Relaxed structures from a DFT study of the bcc Mo(110) / one sheet of graphene / CsCl-type NiAl(110) junction

They can include metastable forms and reference structures, such as a clean host or a free molecule. Learned potentials proposed many of the starting structures, and made any amorphous part.

The stack (59 Al, 52 C, 95 Mo and 59 Ni atoms), relaxed in r2SCAN+rVV10 under constraints:
265
Lattice="11.34 0 0 -5.2682 12.0929 0 0 0 36" pbc="T T F"
Mo 9.112 0.318 6.5
Mo 4.657 0.955 6.5
Mo 0.202 1.591 6.5
Mo 7.087 2.228 6.5
Mo 2.632 2.864 6.5
Mo 9.517 3.501 6.5
Mo 5.061 4.137 6.5
Mo 0.606 4.774 6.5
Mo 7.491 5.41 6.5
Mo 3.036 6.046 6.5
Mo -1.419 6.683 6.5
Mo 5.466 7.319 6.5
Mo 1.01 7.956 6.5
Mo -3.445 8.592 6.5
Mo 3.44 9.229 6.5
Mo -1.015 9.865 6.5
Mo 5.87 10.502 6.5
Mo 1.415 11.138 6.5
Mo -3.041 11.775 6.5
Mo 0 0 8.692
Mo 6.885 0.636 8.692
Mo 2.43 1.273 8.692
Mo 9.314 1.909 8.692
Mo 4.859 2.546 8.692
Mo 0.404 3.182 8.692
Mo 7.289 3.819 8.692
Mo 2.834 4.455 8.692
Mo -1.621 5.092 8.692
Mo 5.263 5.728 8.692
Mo 0.808 6.365 8.692
Mo 7.693 7.001 8.692
Mo 3.238 7.638 8.692
Mo -1.217 8.274 8.692
Mo 5.668 8.911 8.692
Mo 1.212 9.547 8.692
Mo -3.243 10.184 8.692
Mo 3.642 10.82 8.692
Mo -0.813 11.456 8.692
Mo 9.11 0.313 10.9
Mo 4.663 0.958 10.896
Mo 0.199 1.585 10.884
Mo 7.084 2.223 10.896
Mo 2.634 2.863 10.888
Mo 9.505 3.496 10.886
Mo 5.063 4.134 10.895
Mo 0.609 4.771 10.879
Mo 7.474 5.415 10.889
Mo 3.046 6.044 10.894
Mo -1.421 6.684 10.875
Mo 5.455 7.328 10.895
Mo 1.023 7.957 10.889
Mo -3.449 8.597 10.882
Mo 3.44 9.233 10.898
Mo -1.003 9.869 10.888
Mo 5.865 10.501 10.893
Mo 1.422 11.142 10.899
Mo -3.035 11.776 10.886
Mo -1.629 5.086 13.044
Mo 6.892 0.634 13.125
Mo 2.446 1.277 13.08
Mo 9.284 1.888 13.09
Mo 4.862 2.55 13.108
Mo 0.399 3.172 13.057
Mo 7.257 3.811 13.101
Mo 2.836 4.451 13.08
Mo 5.246 5.735 13.121
Mo 0.806 6.361 13.052
Mo 7.692 7.01 13.059
Mo 3.243 7.641 13.118
Mo -1.212 8.279 13.05
Mo 5.668 8.919 13.098
Mo 1.245 9.559 13.106
Mo -3.241 10.185 13.07
Mo 3.651 10.814 13.122
Mo -0.778 11.476 13.092
Mo 6.063 12.074 13.092
Mo 0.176 1.6 15.155
Mo 2.638 2.812 15.231
Mo 9.488 3.536 15.174
Mo 0.616 4.724 15.191
Mo 7.52 5.455 15.2
Mo 2.961 6.054 15.234
Mo -1.409 6.668 15.183
Mo 5.515 7.331 15.24
Mo 0.968 7.928 15.217
Mo -3.45 8.617 15.217
Mo -0.994 9.838 15.181
Mo -3.008 11.754 15.16
Mo 9.114 0.377 15.289
Mo 4.681 0.903 15.274
Mo 7.09 2.319 15.281
Mo 5.051 4.226 15.274
Mo 3.446 9.165 15.28
Mo 5.848 10.544 15.288
Mo 1.441 11.061 15.283
C 9 5.122 17.338
C -0.53 8.389 17.344
C 1.348 0.004 17.411
C 1.026 1.407 17.414
C -0.32 1.858 17.429
C 2.104 2.35 17.439
C -0.646 3.263 17.356
C 1.782 3.747 17.411
C 9.34 3.721 17.417
C 0.419 4.215 17.415
C 0.091 5.599 17.389
C -1.274 6.069 17.416
C 1.168 6.535 17.407
C 7.303 6.984 17.444
C -1.603 7.447 17.409
C -2.968 7.918 17.449
C -0.871 9.785 17.422
C -2.232 10.242 17.354
C -2.569 11.642 17.422
C 3.783 0.485 17.473
C 9.939 0.917 17.525
C 3.46 1.884 17.502
C 8.272 2.776 17.483
C 6.591 4.643 17.468
C 2.848 4.675 17.536
C 7.643 5.588 17.451
C 2.522 6.059 17.538
C 0.831 7.926 17.469
C 1.887 8.871 17.512
C -3.3 9.297 17.451
C 6.678 9.769 17.544
C 0.199 10.725 17.512
C 6.346 11.155 17.518
C 5.131 0.027 17.632
C 6.926 3.242 17.592
C 4.199 4.191 17.622
C 5.247 5.119 17.579
C 4.914 6.518 17.568
C 3.566 6.999 17.564
C 5.951 7.461 17.578
C 3.235 8.399 17.633
C 4.988 11.619 17.638
C 8.591 1.38 17.65
C 5.869 2.327 17.743
C 4.519 2.805 17.697
C 5.619 8.848 17.687
C 1.548 10.271 17.658
C 4.272 9.327 17.779
C 7.535 0.478 17.938
C 6.186 0.939 17.87
C 2.593 11.179 17.921
C 3.948 10.714 18.001
Al 1.224 3.029 20.83
Al 4.041 3.012 20.821
Al 9.71 3.013 20.823
Al -1.555 6.985 20.797
Al 6.994 7.019 20.822
Al -1.384 11.05 20.841
Al -4.184 11.085 20.817
Al 4.342 11.075 20.79
Al 6.872 3.002 20.853
Al 1.264 7.01 20.871
Al 4.177 7.073 20.881
Ni -0.252 1.015 20.982
Ni 2.552 0.997 20.988
Ni 5.344 0.981 20.967
Ni 8.313 1.023 20.975
Ni -0.172 4.998 20.988
Ni 5.521 5.02 20.994
Ni 8.334 5.005 20.995
Ni 2.702 5.08 20.973
Ni -0.233 8.944 20.999
Ni -2.88 9.039 20.992
Ni 5.752 9.064 20.99
Al 1.431 9.088 22.726
Al 4.194 9.075 22.789
Al 1.138 1.002 22.915
Al 3.978 0.986 22.903
Al 6.81 0.98 22.85
Al 9.649 1.011 22.908
Ni -0.214 3.014 22.94
Ni 2.633 3.014 22.933
Ni 5.451 3.007 22.943
Ni 8.284 3.025 22.947
Al -1.571 5.028 22.914
Al 1.266 5.025 22.907
Al 4.102 5.029 22.914
Al 6.922 5.034 22.921
Ni -2.924 7.04 22.943
Ni -0.1 7.044 22.947
Ni 2.739 7.04 22.941
Ni 5.578 7.065 22.949
Al -1.457 9.059 22.943
Al 7.073 9.062 22.935
Ni -2.795 11.077 22.949
Ni 0.082 11.054 22.861
Ni 2.902 11.106 22.899
Ni 5.712 11.07 22.925
Ni 2.803 9.064 24.848
Ni -0.29 0.999 24.934
Ni 2.557 0.986 24.935
Ni 5.4 1 24.913
Ni 8.209 1.009 24.92
Al 1.203 3.009 24.941
Al 4.036 3.009 24.945
Al 6.866 3.022 24.941
Al 9.703 3.019 24.946
Ni -0.15 5.025 24.936
Ni 2.684 5.02 24.939
Ni 5.511 5.043 24.948
Ni 8.351 5.043 24.936
Al 1.332 7.047 24.936
Al -1.5 7.051 24.95
Al 4.157 7.054 24.941
Al 6.998 7.057 24.949
Ni -2.852 9.071 24.949
Ni 0.016 9.065 24.9
Ni 5.617 9.064 24.909
Al -4.212 11.076 24.946
Al -1.344 11.075 24.924
Al 1.469 11.076 24.912
Al 4.286 11.079 24.924
Al 1.131 1.003 26.958
Al 3.966 1.003 26.958
Al 6.801 1.003 26.958
Al 9.636 1.003 26.958
Ni -0.219 3.018 26.958
Ni 2.616 3.018 26.958
Ni 5.451 3.018 26.958
Ni 8.286 3.018 26.958
Al -1.57 5.034 26.958
Al 1.265 5.034 26.958
Al 4.1 5.034 26.958
Al 6.935 5.034 26.958
Ni -2.92 7.049 26.958
Ni -0.085 7.049 26.958
Ni 2.75 7.049 26.958
Ni 5.585 7.049 26.958
Al -1.436 9.065 26.958
Al 1.399 9.065 26.958
Al 4.234 9.065 26.958
Al 7.069 9.065 26.958
Ni -2.787 11.08 26.958
Ni 0.048 11.08 26.958
Ni 2.883 11.08 26.958
Ni 5.718 11.08 26.958
Ni -0.286 1.003 28.987
Ni 2.549 1.003 28.987
Ni 5.384 1.003 28.987
Ni 8.219 1.003 28.987
Al 1.198 3.018 28.987
Al 4.033 3.018 28.987
Al 6.868 3.018 28.987
Al 9.703 3.018 28.987
Ni -0.152 5.034 28.987
Ni 2.683 5.034 28.987
Ni 5.518 5.034 28.987
Ni 8.353 5.034 28.987
Al -1.503 7.049 28.987
Al 1.332 7.049 28.987
Al 4.167 7.049 28.987
Al 7.002 7.049 28.987
Ni -2.853 9.065 28.987
Ni -0.018 9.065 28.987
Ni 2.817 9.065 28.987
Ni 5.652 9.065 28.987
Al -4.204 11.08 28.987
Al -1.369 11.08 28.987
Al 1.466 11.08 28.987
Al 4.301 11.08 28.987

One of the parted halves (95 Mo atoms), relaxed in r2SCAN+rVV10 with the first 38 atoms held:
95
Lattice="11.34 0 0 -5.2682 12.0929 0 0 0 36" pbc="T T F"
Mo 9.112 0.318 6.5
Mo 4.657 0.955 6.5
Mo 0.202 1.591 6.5
Mo 7.087 2.228 6.5
Mo 2.632 2.864 6.5
Mo 9.517 3.501 6.5
Mo 5.061 4.137 6.5
Mo 0.606 4.774 6.5
Mo 7.491 5.41 6.5
Mo 3.036 6.046 6.5
Mo -1.419 6.683 6.5
Mo 5.466 7.319 6.5
Mo 1.01 7.956 6.5
Mo -3.445 8.592 6.5
Mo 3.44 9.229 6.5
Mo -1.015 9.865 6.5
Mo 5.87 10.502 6.5
Mo 1.415 11.138 6.5
Mo -3.041 11.775 6.5
Mo 0 0 8.692
Mo 6.885 0.636 8.692
Mo 2.43 1.273 8.692
Mo 9.314 1.909 8.692
Mo 4.859 2.546 8.692
Mo 0.404 3.182 8.692
Mo 7.289 3.819 8.692
Mo 2.834 4.455 8.692
Mo -1.621 5.092 8.692
Mo 5.263 5.728 8.692
Mo 0.808 6.365 8.692
Mo 7.693 7.001 8.692
Mo 3.238 7.638 8.692
Mo -1.217 8.274 8.692
Mo 5.668 8.911 8.692
Mo 1.212 9.547 8.692
Mo -3.243 10.184 8.692
Mo 3.642 10.82 8.692
Mo -0.813 11.456 8.692
Mo 9.113 0.319 10.889
Mo 4.657 0.955 10.889
Mo 0.202 1.591 10.889
Mo 7.087 2.228 10.889
Mo 2.632 2.865 10.889
Mo 9.517 3.501 10.889
Mo 5.061 4.137 10.889
Mo 0.607 4.773 10.889
Mo 7.491 5.41 10.889
Mo 3.036 6.047 10.889
Mo -1.419 6.683 10.889
Mo 5.466 7.319 10.889
Mo 1.011 7.956 10.889
Mo -3.444 8.593 10.889
Mo 3.44 9.229 10.889
Mo -1.015 9.866 10.889
Mo 5.87 10.502 10.889
Mo 1.415 11.138 10.889
Mo -3.04 11.775 10.889
Mo 0 0 13.101
Mo 6.885 0.636 13.102
Mo 2.43 1.273 13.102
Mo 9.315 1.909 13.101
Mo 4.86 2.545 13.102
Mo 0.405 3.183 13.102
Mo 7.289 3.819 13.102
Mo 2.834 4.455 13.102
Mo -1.621 5.092 13.101
Mo 5.264 5.728 13.102
Mo 0.809 6.365 13.101
Mo 7.694 7.001 13.102
Mo 3.238 7.637 13.101
Mo -1.216 8.274 13.101
Mo 5.668 8.91 13.101
Mo 1.213 9.547 13.101
Mo -3.242 10.183 13.102
Mo 3.643 10.82 13.101
Mo -0.812 11.456 13.102
Mo 9.114 0.318 15.175
Mo 4.658 0.954 15.176
Mo 0.203 1.591 15.176
Mo 7.086 2.228 15.176
Mo 2.632 2.864 15.175
Mo 9.517 3.5 15.175
Mo 5.062 4.137 15.175
Mo 0.607 4.774 15.176
Mo 7.491 5.41 15.176
Mo 3.036 6.047 15.175
Mo -1.419 6.683 15.175
Mo 5.466 7.32 15.175
Mo 1.011 7.956 15.176
Mo -3.444 8.592 15.175
Mo 3.441 9.229 15.175
Mo -1.015 9.864 15.175
Mo 5.87 10.502 15.176
Mo 1.415 11.138 15.176
Mo -3.04 11.774 15.175

One of the parted halves (60 Al, 52 C and 60 Ni atoms), relaxed in r2SCAN+rVV10 with the first 48 atoms held:
172
Lattice="11.34 0 0 -5.2682 12.0929 0 0 0 36" pbc="T T F"
Ni 2.448 0.103 27.075
Ni 5.283 0.103 27.075
Ni 8.118 0.103 27.075
Ni 10.953 0.103 27.075
Al 1.097 2.118 27.075
Al 3.932 2.118 27.075
Al 6.767 2.118 27.075
Al 9.602 2.118 27.075
Ni -0.253 4.134 27.075
Ni 2.582 4.134 27.075
Ni 5.417 4.134 27.075
Ni 8.252 4.134 27.075
Al -1.604 6.149 27.075
Al 1.231 6.149 27.075
Al 4.066 6.149 27.075
Al 6.901 6.149 27.075
Ni -2.954 8.165 27.075
Ni -0.119 8.165 27.075
Ni 2.716 8.165 27.075
Ni 5.551 8.165 27.075
Al -4.305 10.18 27.075
Al -1.47 10.18 27.075
Al 1.365 10.18 27.075
Al 4.2 10.18 27.075
Al 1.03 0.103 29.104
Al 3.865 0.103 29.104
Al 6.7 0.103 29.104
Al 9.535 0.103 29.104
Ni -0.32 2.118 29.104
Ni 2.515 2.118 29.104
Ni 5.35 2.118 29.104
Ni 8.185 2.118 29.104
Al -1.671 4.134 29.104
Al 1.164 4.134 29.104
Al 3.999 4.134 29.104
Al 6.834 4.134 29.104
Ni -0.186 6.149 29.104
Ni 2.649 6.149 29.104
Ni 5.484 6.149 29.104
Ni 8.319 6.149 29.104
Al -1.537 8.165 29.104
Al 1.298 8.165 29.104
Al 4.133 8.165 29.104
Al 6.968 8.165 29.104
Ni -2.887 10.18 29.104
Ni -0.052 10.18 29.104
Ni 2.783 10.18 29.104
Ni 5.618 10.18 29.104
C 7.444 0.123 17.33
C 11.22 0.118 17.328
C 2.294 0.584 17.325
C 9.859 0.588 17.332
C 4.708 1.049 17.33
C 0.933 1.053 17.328
C 3.348 1.518 17.331
C 7.122 1.514 17.337
C 5.762 1.983 17.339
C 9.536 1.979 17.337
C 0.61 2.443 17.336
C 8.177 2.448 17.343
C -0.75 2.912 17.341
C 3.025 2.908 17.341
C 1.664 3.378 17.344
C 5.439 3.374 17.348
C 4.079 3.843 17.35
C -1.701 7.099 17.348
C 2.074 7.095 17.346
C 0.714 7.564 17.343
C 4.488 7.56 17.346
C 3.128 8.03 17.341
C 6.903 8.026 17.345
C -2.023 8.491 17.339
C 5.542 8.495 17.342
C -3.383 8.96 17.338
C 0.392 8.956 17.332
C -0.969 9.425 17.329
C 2.805 9.422 17.332
C 1.445 9.89 17.326
C 5.22 9.886 17.335
C -3.706 10.351 17.329
C 3.86 10.355 17.331
C -1.292 10.816 17.322
C 6.274 10.82 17.33
C -2.652 11.285 17.323
C 1.122 11.281 17.325
C 3.537 11.746 17.331
C -0.238 11.75 17.323
C 7.854 3.839 17.35
C -1.072 4.304 17.35
C 6.493 4.309 17.353
C 1.342 4.77 17.351
C 8.908 4.774 17.353
C -0.018 5.239 17.353
C 3.757 5.235 17.352
C 2.397 5.704 17.352
C 6.171 5.7 17.352
C 4.811 6.169 17.35
C 8.585 6.165 17.353
C -0.34 6.63 17.35
C 7.225 6.634 17.35
Al 1.029 0.105 20.914
Al 3.867 0.103 20.916
Al 6.703 0.101 20.911
Al 9.535 0.104 20.909
Al -1.67 4.136 20.911
Al 1.165 4.135 20.912
Al 4 4.132 20.91
Al 6.835 4.134 20.909
Al -1.539 8.166 20.912
Al 1.297 8.163 20.914
Al 4.133 8.162 20.911
Al 6.967 8.165 20.909
Ni -0.32 2.121 21.095
Ni 2.517 2.119 21.095
Ni 5.352 2.116 21.093
Ni 8.185 2.119 21.092
Ni 2.649 6.147 21.095
Ni 5.484 6.148 21.094
Ni -0.187 6.15 21.094
Ni 8.318 6.151 21.093
Ni -2.889 10.183 21.094
Ni -0.053 10.179 21.096
Ni 2.784 10.177 21.093
Ni 5.616 10.181 21.092
Ni 2.447 0.103 23.042
Ni 5.284 0.102 23.041
Ni 8.119 0.103 23.04
Ni 10.952 0.104 23.041
Al 1.097 2.119 23.015
Al 3.934 2.118 23.014
Al 6.768 2.118 23.014
Al 9.602 2.119 23.014
Ni -0.254 4.134 23.041
Ni 2.583 4.134 23.041
Ni 5.418 4.134 23.04
Ni 8.251 4.134 23.04
Al -1.604 6.15 23.014
Al 1.231 6.149 23.014
Al 4.067 6.149 23.014
Al 6.901 6.149 23.014
Ni -2.956 8.165 23.04
Ni -0.12 8.165 23.041
Ni 2.717 8.164 23.041
Ni 5.551 8.165 23.04
Al -4.306 10.181 23.014
Al -1.471 10.18 23.015
Al 1.366 10.18 23.014
Al 4.201 10.18 23.014
Ni -0.32 2.119 25.044
Ni 2.515 2.118 25.043
Ni 5.351 2.118 25.043
Ni 8.185 2.119 25.044
Ni -0.187 6.149 25.043
Ni 2.649 6.149 25.043
Ni 5.484 6.149 25.044
Ni 8.319 6.149 25.044
Ni -2.888 10.18 25.043
Ni -0.052 10.18 25.043
Ni 2.783 10.18 25.044
Ni 5.618 10.18 25.044
Al 1.03 0.103 25.053
Al 3.866 0.103 25.053
Al 6.701 0.103 25.053
Al 9.535 0.103 25.053
Al -1.671 4.134 25.053
Al 1.164 4.134 25.053
Al 4 4.134 25.053
Al 6.834 4.134 25.053
Al -1.537 8.165 25.053
Al 1.298 8.165 25.053
Al 4.133 8.165 25.053
Al 6.968 8.165 25.053

One of the parted halves (52 C and 95 Mo atoms), relaxed in r2SCAN+rVV10 with the first 38 atoms held:
147
Lattice="11.34 0 0 -5.2682 12.0929 0 0 0 36" pbc="T T F"
Mo 9.112 0.318 6.5
Mo 4.657 0.955 6.5
Mo 0.202 1.591 6.5
Mo 7.087 2.228 6.5
Mo 2.632 2.864 6.5
Mo 9.517 3.501 6.5
Mo 5.061 4.137 6.5
Mo 0.606 4.774 6.5
Mo 7.491 5.41 6.5
Mo 3.036 6.046 6.5
Mo -1.419 6.683 6.5
Mo 5.466 7.319 6.5
Mo 1.01 7.956 6.5
Mo -3.445 8.592 6.5
Mo 3.44 9.229 6.5
Mo -1.015 9.865 6.5
Mo 5.87 10.502 6.5
Mo 1.415 11.138 6.5
Mo -3.041 11.775 6.5
Mo 0 0 8.692
Mo 6.885 0.636 8.692
Mo 2.43 1.273 8.692
Mo 9.314 1.909 8.692
Mo 4.859 2.546 8.692
Mo 0.404 3.182 8.692
Mo 7.289 3.819 8.692
Mo 2.834 4.455 8.692
Mo -1.621 5.092 8.692
Mo 5.263 5.728 8.692
Mo 0.808 6.365 8.692
Mo 7.693 7.001 8.692
Mo 3.238 7.638 8.692
Mo -1.217 8.274 8.692
Mo 5.668 8.911 8.692
Mo 1.212 9.547 8.692
Mo -3.243 10.184 8.692
Mo 3.642 10.82 8.692
Mo -0.813 11.456 8.692
Mo 9.117 0.321 10.885
Mo 4.653 0.951 10.899
Mo 0.206 1.596 10.897
Mo 7.081 2.224 10.884
Mo 2.627 2.862 10.897
Mo 9.518 3.501 10.89
Mo 5.047 4.135 10.887
Mo 0.606 4.771 10.897
Mo 7.493 5.406 10.879
Mo 3.017 6.052 10.89
Mo -1.41 6.679 10.894
Mo 5.464 7.32 10.875
Mo 0.999 7.963 10.895
Mo -3.431 8.59 10.889
Mo 3.435 9.233 10.881
Mo -1.016 9.869 10.896
Mo 5.881 10.506 10.887
Mo 1.41 11.138 10.891
Mo -3.036 11.779 10.896
Mo 5.253 5.724 13.046
Mo 5.67 8.916 13.048
Mo 0.031 0.022 13.09
Mo 6.872 0.623 13.089
Mo 2.43 1.274 13.126
Mo 9.324 1.918 13.083
Mo 4.824 2.526 13.094
Mo 0.4 3.19 13.114
Mo 7.281 3.811 13.061
Mo 2.795 4.452 13.108
Mo -1.623 5.087 13.085
Mo 0.788 6.37 13.129
Mo 7.688 6.995 13.054
Mo 3.236 7.646 13.059
Mo -1.208 8.274 13.125
Mo 1.213 9.552 13.092
Mo -3.21 10.191 13.102
Mo 3.643 10.824 13.066
Mo -0.807 11.451 13.114
Mo 9.142 0.303 15.16
Mo 7.051 2.245 15.157
Mo 9.52 3.447 15.24
Mo 5.026 4.181 15.176
Mo 7.5 5.363 15.199
Mo 3.062 6.097 15.209
Mo -1.504 6.682 15.244
Mo 5.469 7.313 15.184
Mo 1.072 7.966 15.246
Mo -3.489 8.556 15.208
Mo 3.431 9.266 15.211
Mo 5.891 10.472 15.178
Mo 4.651 1.017 15.284
Mo 0.211 1.535 15.271
Mo 2.632 2.966 15.274
Mo 0.582 4.855 15.277
Mo -0.999 9.797 15.267
Mo 1.399 11.187 15.263
Mo -3.033 11.681 15.257
C 4.552 5.738 17.342
C 6.361 9.001 17.335
C 4.66 10.856 17.349
C 9.595 0.165 17.425
C 8.247 0.62 17.417
C 7.926 2.024 17.418
C 6.579 2.477 17.43
C 6.25 3.88 17.355
C 4.894 4.338 17.419
C 8.679 4.36 17.433
C 7.315 4.83 17.423
C 6.985 6.212 17.396
C 5.62 6.682 17.411
C 8.061 7.146 17.411
C 2.853 7.597 17.443
C 5.289 8.059 17.403
C 3.924 8.53 17.433
C 3.592 9.91 17.439
C 6.018 10.398 17.418
C 10.68 1.1 17.491
C 5.497 1.54 17.512
C -0.98 2.5 17.529
C 9.003 2.965 17.457
C 3.825 3.398 17.497
C 2.144 5.259 17.507
C 3.195 6.204 17.469
C -3.62 8.536 17.459
C -2.567 9.481 17.496
C 2.23 10.381 17.503
C -4.252 11.337 17.491
C 1.903 11.77 17.489
C 5.814 0.143 17.582
C 0.687 0.642 17.611
C 4.148 2 17.623
C 2.481 3.859 17.613
C -1.595 5.285 17.562
C 0.799 5.734 17.612
C -1.927 6.67 17.562
C 0.463 7.132 17.59
C -0.885 7.61 17.578
C 1.502 8.073 17.589
C -1.222 9.007 17.619
C 1.169 9.46 17.634
C -2.906 10.879 17.614
C 0.079 3.417 17.728
C -0.246 4.802 17.667
C -0.18 9.939 17.72
C 1.747 1.554 17.833
C 1.424 2.943 17.776
C -0.509 11.324 17.806
C -1.853 11.795 17.821
C 3.089 1.091 17.854

One of the parted halves (60 Al and 60 Ni atoms), relaxed in r2SCAN+rVV10 with the first 48 atoms held:
120
Lattice="11.34 0 0 -5.2682 12.0929 0 0 0 36" pbc="T T F"
Ni 2.448 0.103 27.075
Ni 5.283 0.103 27.075
Ni 8.118 0.103 27.075
Ni 10.953 0.103 27.075
Al 1.097 2.118 27.075
Al 3.932 2.118 27.075
Al 6.767 2.118 27.075
Al 9.602 2.118 27.075
Ni -0.253 4.134 27.075
Ni 2.582 4.134 27.075
Ni 5.417 4.134 27.075
Ni 8.252 4.134 27.075
Al -1.604 6.149 27.075
Al 1.231 6.149 27.075
Al 4.066 6.149 27.075
Al 6.901 6.149 27.075
Ni -2.954 8.165 27.075
Ni -0.119 8.165 27.075
Ni 2.716 8.165 27.075
Ni 5.551 8.165 27.075
Al -4.305 10.18 27.075
Al -1.47 10.18 27.075
Al 1.365 10.18 27.075
Al 4.2 10.18 27.075
Al 1.03 0.103 29.104
Al 3.865 0.103 29.104
Al 6.7 0.103 29.104
Al 9.535 0.103 29.104
Ni -0.32 2.118 29.104
Ni 2.515 2.118 29.104
Ni 5.35 2.118 29.104
Ni 8.185 2.118 29.104
Al -1.671 4.134 29.104
Al 1.164 4.134 29.104
Al 3.999 4.134 29.104
Al 6.834 4.134 29.104
Ni -0.186 6.149 29.104
Ni 2.649 6.149 29.104
Ni 5.484 6.149 29.104
Ni 8.319 6.149 29.104
Al -1.537 8.165 29.104
Al 1.298 8.165 29.104
Al 4.133 8.165 29.104
Al 6.968 8.165 29.104
Ni -2.887 10.18 29.104
Ni -0.052 10.18 29.104
Ni 2.783 10.18 29.104
Ni 5.618 10.18 29.104
Al 1.03 0.103 20.9
Al 3.866 0.103 20.9
Al 6.701 0.103 20.9
Al 9.535 0.103 20.901
Al -1.671 4.134 20.901
Al 1.164 4.134 20.9
Al 3.999 4.134 20.9
Al 6.835 4.134 20.9
Al -1.537 8.165 20.9
Al 1.298 8.166 20.901
Al 4.133 8.165 20.9
Al 6.968 8.165 20.9
Ni -0.32 2.119 21.096
Ni 2.515 2.119 21.096
Ni 5.35 2.119 21.096
Ni 8.185 2.119 21.096
Ni -0.186 6.15 21.096
Ni 5.484 6.15 21.096
Ni 8.319 6.15 21.096
Ni 2.649 6.15 21.096
Ni -2.888 10.181 21.097
Ni -0.052 10.181 21.096
Ni 2.783 10.181 21.096
Ni 5.617 10.181 21.097
Ni 2.448 0.104 23.036
Ni 5.282 0.103 23.036
Ni 8.118 0.104 23.036
Ni 10.953 0.103 23.037
Al 1.097 2.119 23.014
Al 3.932 2.119 23.014
Al 6.767 2.119 23.014
Al 9.603 2.119 23.014
Ni -0.253 4.135 23.036
Ni 2.582 4.134 23.036
Ni 5.417 4.134 23.036
Ni 8.252 4.134 23.036
Al -1.604 6.15 23.014
Al 1.231 6.15 23.014
Al 4.066 6.15 23.014
Al 6.901 6.15 23.014
Ni -2.954 8.165 23.036
Ni -0.119 8.165 23.036
Ni 2.716 8.165 23.037
Ni 5.551 8.165 23.036
Al -4.305 10.181 23.014
Al -1.47 10.181 23.014
Al 1.365 10.181 23.014
Al 4.2 10.181 23.014
Ni -0.32 2.119 25.043
Ni 2.515 2.119 25.043
Ni 5.35 2.119 25.044
Ni 8.185 2.119 25.043
Ni -0.186 6.15 25.043
Ni 2.649 6.15 25.043
Ni 5.484 6.15 25.043
Ni 8.319 6.15 25.043
Ni -2.887 10.181 25.043
Ni -0.052 10.181 25.043
Ni 2.782 10.18 25.043
Ni 5.618 10.181 25.044
Al 1.031 0.103 25.051
Al 3.865 0.103 25.051
Al 6.7 0.103 25.051
Al 9.535 0.103 25.051
Al -1.671 4.134 25.051
Al 1.164 4.134 25.051
Al 3.999 4.134 25.051
Al 6.834 4.134 25.051
Al -1.537 8.165 25.051
Al 1.298 8.165 25.051
Al 4.133 8.165 25.051
Al 6.968 8.165 25.051
